Relaxed structures from a DFT study of an adlayer of Cp on Mo/N-terminated β-Mo2N(001)

They can include metastable forms and reference structures, such as a clean host or a free molecule. Learned potentials proposed many of the starting structures, and made any amorphous part.

A slab (C30H30Mo72N36), relaxed in rev-vdW-DF2 with the first 72 atoms held:
168
Lattice="12.0037 0 0 -3.0009 9.0027 0 0 0 27.5" pbc="T T F"
Mo 1.511 1.5 6
Mo 7.512 1.5 6
Mo -1.49 4.501 6
Mo 4.511 4.501 6
Mo 1.51 7.502 6
Mo 7.512 7.502 6
N 0.01 0 6.094
N 6.012 0 6.094
N 3.011 3.001 6.094
N 9.013 3.001 6.094
N 0.01 6.002 6.094
N 6.012 6.002 6.094
Mo 4.511 1.5 6.189
Mo 10.513 1.5 6.189
Mo 1.511 4.501 6.189
Mo 7.512 4.501 6.189
Mo -1.49 7.502 6.189
Mo 4.511 7.502 6.189
Mo 3.011 0 7.997
Mo 9.013 0 7.997
Mo 0.01 3.001 7.997
Mo 6.012 3.001 7.997
Mo 3.011 6.002 7.997
Mo 9.013 6.002 7.997
N 1.511 1.5 8.091
N 7.512 1.5 8.091
N -1.49 4.501 8.091
N 4.511 4.501 8.091
N 1.51 7.502 8.091
N 7.512 7.502 8.091
Mo 0.01 0 8.185
Mo 6.012 0 8.185
Mo 3.011 3.001 8.185
Mo 9.013 3.001 8.185
Mo 0.01 6.002 8.185
Mo 6.012 6.002 8.185
Mo 4.511 1.5 9.993
Mo 10.513 1.5 9.993
Mo 1.511 4.501 9.993
Mo 7.512 4.501 9.993
Mo -1.49 7.502 9.993
Mo 4.511 7.502 9.993
N 3.011 0 10.088
N 9.013 0 10.088
N 0.01 3.001 10.088
N 6.012 3.001 10.088
N 3.011 6.002 10.088
N 9.013 6.002 10.088
Mo 1.511 1.5 10.182
Mo 7.512 1.5 10.182
Mo -1.49 4.501 10.182
Mo 4.511 4.501 10.182
Mo 1.51 7.502 10.182
Mo 7.512 7.502 10.182
Mo 0.01 0 11.99
Mo 6.012 0 11.99
Mo 3.011 3.001 11.99
Mo 9.013 3.001 11.99
Mo 0.01 6.002 11.99
Mo 6.012 6.002 11.99
N 4.511 1.5 12.084
N 10.513 1.5 12.084
N 1.511 4.501 12.084
N 7.512 4.501 12.084
N -1.49 7.502 12.084
N 4.511 7.502 12.084
Mo 3.011 0 12.178
Mo 9.013 0 12.178
Mo 0.01 3.001 12.178
Mo 6.012 3.001 12.178
Mo 3.011 6.002 12.178
Mo 9.013 6.002 12.178
N 3.005 2.996 14.034
N 9.014 3.004 14.023
N 0.011 6.004 14.001
N 6.011 5.992 14.005
N -2.989 8.991 14.027
N 3.03 9.001 14.028
Mo 4.514 4.493 14.138
Mo 10.496 4.506 14.106
Mo 1.499 7.504 14.111
Mo 7.513 7.501 14.111
Mo 1.501 1.515 14.162
Mo 7.522 1.508 14.159
Mo 4.545 1.47 14.254
Mo 10.549 1.479 14.254
Mo 1.488 4.477 14.291
Mo 7.54 4.538 14.28
Mo -1.477 7.498 14.288
Mo 4.503 7.458 14.272
Mo 9.094 0.067 16.041
Mo 5.991 2.95 16.044
Mo 0.06 3.086 16.04
Mo 2.997 6.001 15.999
Mo 8.937 5.955 16.021
Mo -0.022 8.989 16.01
Mo 3.187 2.923 16.12
Mo 9.081 2.862 16.1
Mo -0.003 5.921 16.07
Mo 6.08 6.012 16.1
Mo 3.078 8.853 16.099
Mo -2.843 8.969 16.112
N 10.441 4.487 16.181
N 4.545 4.553 16.226
N 1.454 7.481 16.185
N 7.558 7.558 16.191
N 7.474 1.453 16.254
N 1.545 1.576 16.254
H 4.503 0.891 17.707
H 11.212 1.572 17.709
C 10.113 1.555 17.809
C 4.555 1.986 17.816
H 1.523 3.676 17.899
H 8.388 4.668 18.001
H 0.962 6.057 18.004
H 9.498 7.461 18.016
H 0.038 7.767 18.025
H 4.496 8.28 17.957
H 5.9 4.982 18.086
H 4.05 5.753 18.094
C 3.493 7.93 18.246
C 5.788 2.571 18.337
C 0.526 3.928 18.289
C 0.17 5.344 18.304
C 6.527 5.854 18.341
C 3.267 6.481 18.331
C -2.086 8.442 18.305
C 9.498 0.357 18.368
H 6.724 2.017 18.374
C 9.459 2.7 18.418
H 7.015 8.406 18.427
C -0.624 8.566 18.373
C 3.452 2.666 18.473
H 9.961 3.656 18.519
C 7.948 5.545 18.488
H 2.495 2.176 18.619
C 8.642 0.808 19.431
C 8.605 2.187 19.447
C 5.404 3.427 19.424
C 2.853 8.499 19.386
C 0.416 0.008 19.522
C 0.092 3.4 19.54
C 4.03 3.493 19.492
C -0.475 5.607 19.534
C 2.513 6.261 19.512
C 6.143 6.53 19.55
C 2.678 0.197 19.6
H 5.845 0.552 19.642
C 8.354 6.027 19.742
H 11.376 0.064 19.816
H 5.136 6.846 19.807
H 0.199 2.37 19.859
H 2.181 5.302 19.892
H -0.779 6.592 19.878
H 3.666 0.437 19.971
H 8.121 0.156 20.126
H 8.047 2.806 20.148
H 6.093 3.932 20.099
C 2.259 7.484 20.14
H 9.342 5.926 20.172
C 1.486 0.459 20.294
H 3.474 4.027 20.255
C -0.523 4.416 20.279
C 7.252 6.64 20.379
H 1.686 7.612 21.058
H 1.416 0.947 21.266
H -0.977 4.295 21.264
H 7.27 7.107 21.364

A slab (C30H30Mo72N36), relaxed in rev-vdW-DF2 with the first 72 atoms held:
168
Lattice="12.0037 0 0 -3.0009 9.0027 0 0 0 27.5" pbc="T T F"
Mo 1.511 1.5 6
Mo 7.512 1.5 6
Mo -1.49 4.501 6
Mo 4.511 4.501 6
Mo 1.51 7.502 6
Mo 7.512 7.502 6
N 0.01 0 6.094
N 6.012 0 6.094
N 3.011 3.001 6.094
N 9.013 3.001 6.094
N 0.01 6.002 6.094
N 6.012 6.002 6.094
Mo 4.511 1.5 6.189
Mo 10.513 1.5 6.189
Mo 1.511 4.501 6.189
Mo 7.512 4.501 6.189
Mo -1.49 7.502 6.189
Mo 4.511 7.502 6.189
Mo 3.011 0 7.997
Mo 9.013 0 7.997
Mo 0.01 3.001 7.997
Mo 6.012 3.001 7.997
Mo 3.011 6.002 7.997
Mo 9.013 6.002 7.997
N 1.511 1.5 8.091
N 7.512 1.5 8.091
N -1.49 4.501 8.091
N 4.511 4.501 8.091
N 1.51 7.502 8.091
N 7.512 7.502 8.091
Mo 0.01 0 8.185
Mo 6.012 0 8.185
Mo 3.011 3.001 8.185
Mo 9.013 3.001 8.185
Mo 0.01 6.002 8.185
Mo 6.012 6.002 8.185
Mo 4.511 1.5 9.993
Mo 10.513 1.5 9.993
Mo 1.511 4.501 9.993
Mo 7.512 4.501 9.993
Mo -1.49 7.502 9.993
Mo 4.511 7.502 9.993
N 3.011 0 10.088
N 9.013 0 10.088
N 0.01 3.001 10.088
N 6.012 3.001 10.088
N 3.011 6.002 10.088
N 9.013 6.002 10.088
Mo 1.511 1.5 10.182
Mo 7.512 1.5 10.182
Mo -1.49 4.501 10.182
Mo 4.511 4.501 10.182
Mo 1.51 7.502 10.182
Mo 7.512 7.502 10.182
Mo 0.01 0 11.99
Mo 6.012 0 11.99
Mo 3.011 3.001 11.99
Mo 9.013 3.001 11.99
Mo 0.01 6.002 11.99
Mo 6.012 6.002 11.99
N 4.511 1.5 12.084
N 10.513 1.5 12.084
N 1.511 4.501 12.084
N 7.512 4.501 12.084
N -1.49 7.502 12.084
N 4.511 7.502 12.084
Mo 3.011 0 12.178
Mo 9.013 0 12.178
Mo 0.01 3.001 12.178
Mo 6.012 3.001 12.178
Mo 3.011 6.002 12.178
Mo 9.013 6.002 12.178
N 6.007 0.003 14.029
N 3.018 2.989 14.002
N 9.035 2.99 14.016
N 0.028 5.997 14.025
N 6.018 5.995 14.027
N -2.992 8.994 14.033
Mo 1.514 1.493 14.13
Mo 7.504 1.501 14.126
Mo -1.483 4.509 14.137
Mo 4.505 4.507 14.1
Mo 7.525 4.459 14.243
Mo -1.435 7.521 14.245
Mo 1.508 7.515 14.17
Mo 7.503 7.504 14.19
Mo 10.479 1.444 14.289
Mo 4.54 1.534 14.286
Mo 1.513 4.467 14.25
Mo 4.531 7.479 14.257
Mo 5.917 2.93 16.016
Mo 0.046 3.046 16.028
Mo 9.067 0.058 16.051
Mo 8.971 2.929 16.087
Mo 3.058 3.023 16.079
Mo 0.081 5.867 16.101
Mo 6.192 5.909 16.112
Mo 8.953 5.939 16.055
Mo 3.09 6.097 16.064
Mo -2.832 8.898 16.114
Mo 3.109 8.865 16.105
Mo -0.035 8.959 16.056
N 1.526 1.538 16.215
N 7.447 1.478 16.203
N 10.466 4.473 16.216
N 4.544 4.556 16.168
N 1.474 7.485 16.27
N 7.536 7.557 16.296
H 7.627 3.757 17.628
H 2.049 4.513 17.643
H -1.392 6.977 17.727
H 5.203 7.581 17.723
H 10.597 0.681 17.829
C 0.962 4.46 17.826
C 7.612 4.863 17.754
H 5.199 1.436 17.874
C 4.116 7.604 17.887
C -1.405 8.059 17.904
H 10.004 3.063 18.017
H 2.782 2.135 18.075
C 9.627 0.914 18.291
C 9.258 2.319 18.347
H 0.852 2.293 18.419
C 4.937 2.369 18.383
C 3.569 2.856 18.354
C 0.387 3.273 18.425
H 5.508 4.754 18.407
C 6.393 5.372 18.369
C 8.717 5.503 18.434
H 7.015 0.729 18.526
H 9.718 5.083 18.469
H 3.914 5.452 18.514
C 0.328 5.59 18.462
C 3.481 6.443 18.482
H 0.774 6.574 18.494
H 0.762 8.363 18.485
C -2.587 8.647 18.494
C -0.266 8.713 18.508
C 3.515 8.77 18.492
H 8.479 8.106 18.553
C 0.851 0.508 19.539
C -0.429 3.704 19.511
C -0.48 5.092 19.521
C 6.788 6.146 19.498
C 8.17 6.237 19.533
C 2.646 6.921 19.534
C 2.654 8.309 19.531
C 9.278 0.359 19.553
C 2.24 0.541 19.552
C 8.675 2.553 19.617
C 5.487 2.747 19.626
C 3.355 3.547 19.585
H 2.411 3.981 19.911
H 6.435 8.335 19.851
H 6.485 2.51 19.971
H 8.358 3.524 19.994
H 0.19 1.027 20.232
H 2.858 1.108 20.247
H -0.925 3.046 20.22
H -1.016 5.712 20.24
H 2.111 6.295 20.244
H 6.088 6.514 20.248
H 2.125 8.957 20.229
C 8.689 1.352 20.345
C 4.525 3.482 20.346
H 8.755 6.751 20.295
H 4.67 3.924 21.332
H 8.3 1.212 21.353

A slab (C30H30Mo72N36), relaxed in rev-vdW-DF2 with the first 72 atoms held:
168
Lattice="12.0037 0 0 -3.0009 9.0027 0 0 0 27.5" pbc="T T F"
Mo 1.511 1.5 6
Mo 7.512 1.5 6
Mo -1.49 4.501 6
Mo 4.511 4.501 6
Mo 1.51 7.502 6
Mo 7.512 7.502 6
N 0.01 0 6.094
N 6.012 0 6.094
N 3.011 3.001 6.094
N 9.013 3.001 6.094
N 0.01 6.002 6.094
N 6.012 6.002 6.094
Mo 4.511 1.5 6.189
Mo 10.513 1.5 6.189
Mo 1.511 4.501 6.189
Mo 7.512 4.501 6.189
Mo -1.49 7.502 6.189
Mo 4.511 7.502 6.189
Mo 3.011 0 7.997
Mo 9.013 0 7.997
Mo 0.01 3.001 7.997
Mo 6.012 3.001 7.997
Mo 3.011 6.002 7.997
Mo 9.013 6.002 7.997
N 1.511 1.5 8.091
N 7.512 1.5 8.091
N -1.49 4.501 8.091
N 4.511 4.501 8.091
N 1.51 7.502 8.091
N 7.512 7.502 8.091
Mo 0.01 0 8.185
Mo 6.012 0 8.185
Mo 3.011 3.001 8.185
Mo 9.013 3.001 8.185
Mo 0.01 6.002 8.185
Mo 6.012 6.002 8.185
Mo 4.511 1.5 9.993
Mo 10.513 1.5 9.993
Mo 1.511 4.501 9.993
Mo 7.512 4.501 9.993
Mo -1.49 7.502 9.993
Mo 4.511 7.502 9.993
N 3.011 0 10.088
N 9.013 0 10.088
N 0.01 3.001 10.088
N 6.012 3.001 10.088
N 3.011 6.002 10.088
N 9.013 6.002 10.088
Mo 1.511 1.5 10.182
Mo 7.512 1.5 10.182
Mo -1.49 4.501 10.182
Mo 4.511 4.501 10.182
Mo 1.51 7.502 10.182
Mo 7.512 7.502 10.182
Mo 0.01 0 11.99
Mo 6.012 0 11.99
Mo 3.011 3.001 11.99
Mo 9.013 3.001 11.99
Mo 0.01 6.002 11.99
Mo 6.012 6.002 11.99
N 4.511 1.5 12.084
N 10.513 1.5 12.084
N 1.511 4.501 12.084
N 7.512 4.501 12.084
N -1.49 7.502 12.084
N 4.511 7.502 12.084
Mo 3.011 0 12.178
Mo 9.013 0 12.178
Mo 0.01 3.001 12.178
Mo 6.012 3.001 12.178
Mo 3.011 6.002 12.178
Mo 9.013 6.002 12.178
N 3.009 2.994 14.033
N 9.007 3.005 14.029
N 0.031 5.992 14.015
N 6.018 5.991 14.002
N -2.986 8.997 14.027
N 3.028 8.999 14.025
Mo -1.5 4.503 14.124
Mo 4.514 4.495 14.129
Mo 1.516 7.51 14.138
Mo 7.505 7.509 14.102
Mo 1.501 1.503 14.189
Mo 4.566 1.521 14.245
Mo 7.509 1.514 14.172
Mo -1.477 7.463 14.243
Mo 10.532 1.479 14.257
Mo 1.476 4.447 14.289
Mo 7.54 4.536 14.287
Mo 4.513 7.469 14.25
Mo 0.062 3.06 16.05
Mo 8.918 5.932 16.017
Mo 3.046 6.049 16.029
Mo 9.09 0.097 16.066
Mo 3.168 2.899 16.113
Mo 9.107 2.864 16.106
Mo 5.965 2.959 16.057
Mo -0.031 5.93 16.087
Mo 6.059 6.025 16.079
Mo -2.814 8.912 16.111
Mo -0.05 8.943 16.054
Mo 3.081 8.868 16.101
N 4.526 4.541 16.214
N 10.447 4.48 16.201
N 1.462 7.476 16.217
N 7.544 7.559 16.169
N 7.473 1.484 16.271
N 1.533 1.557 16.294
H -1.38 6.766 17.626
H 5.048 7.523 17.646
H 4.604 0.981 17.728
H 11.202 1.582 17.726
H 1.583 3.678 17.831
C 3.96 7.469 17.828
C -1.395 7.87 17.756
C 10.115 1.605 17.888
C 4.592 2.062 17.905
H 8.199 4.443 17.876
H 1.002 6.064 18.015
H 5.782 5.137 18.074
C 0.616 3.918 18.295
C 0.251 5.324 18.344
H 3.856 5.301 18.42
C 7.937 5.377 18.383
C 6.567 5.86 18.354
C 3.386 6.279 18.423
H 8.504 7.766 18.41
C -2.613 8.381 18.372
C -0.289 8.509 18.434
C 9.478 0.445 18.484
H 6.768 0.578 18.5
H 2.471 2.112 18.549
H 6.758 2.367 18.49
C 3.409 2.652 18.491
C 5.729 2.716 18.512
C 9.514 2.772 18.492
H 10.013 3.734 18.526
H 0.712 8.09 18.466
H 6.911 8.456 18.516
C 3.324 8.595 18.465
C 0.785 0.155 19.498
C 2.167 0.244 19.532
C 8.644 0.925 19.535
C 8.652 2.313 19.531
C 3.844 3.516 19.538
C 2.569 6.706 19.509
C 2.516 8.094 19.522
C 0.266 3.369 19.559
C 5.233 3.548 19.554
C -0.331 5.564 19.615
C 8.484 5.758 19.626
C 6.351 6.551 19.584
H 0.422 2.343 19.862
H 5.405 6.982 19.91
H 9.484 5.524 19.971
H -0.645 6.538 19.989
H 8.108 0.299 20.245
H 0.086 0.524 20.248
H 8.124 2.961 20.229
H 3.181 4.034 20.23
H 5.849 4.114 20.249
H 2.074 6.045 20.217
H 1.979 8.711 20.243
H 2.754 0.758 20.292
C -0.319 4.367 20.347
C 7.521 6.49 20.346
H 7.663 6.933 21.332
H -0.709 4.231 21.357
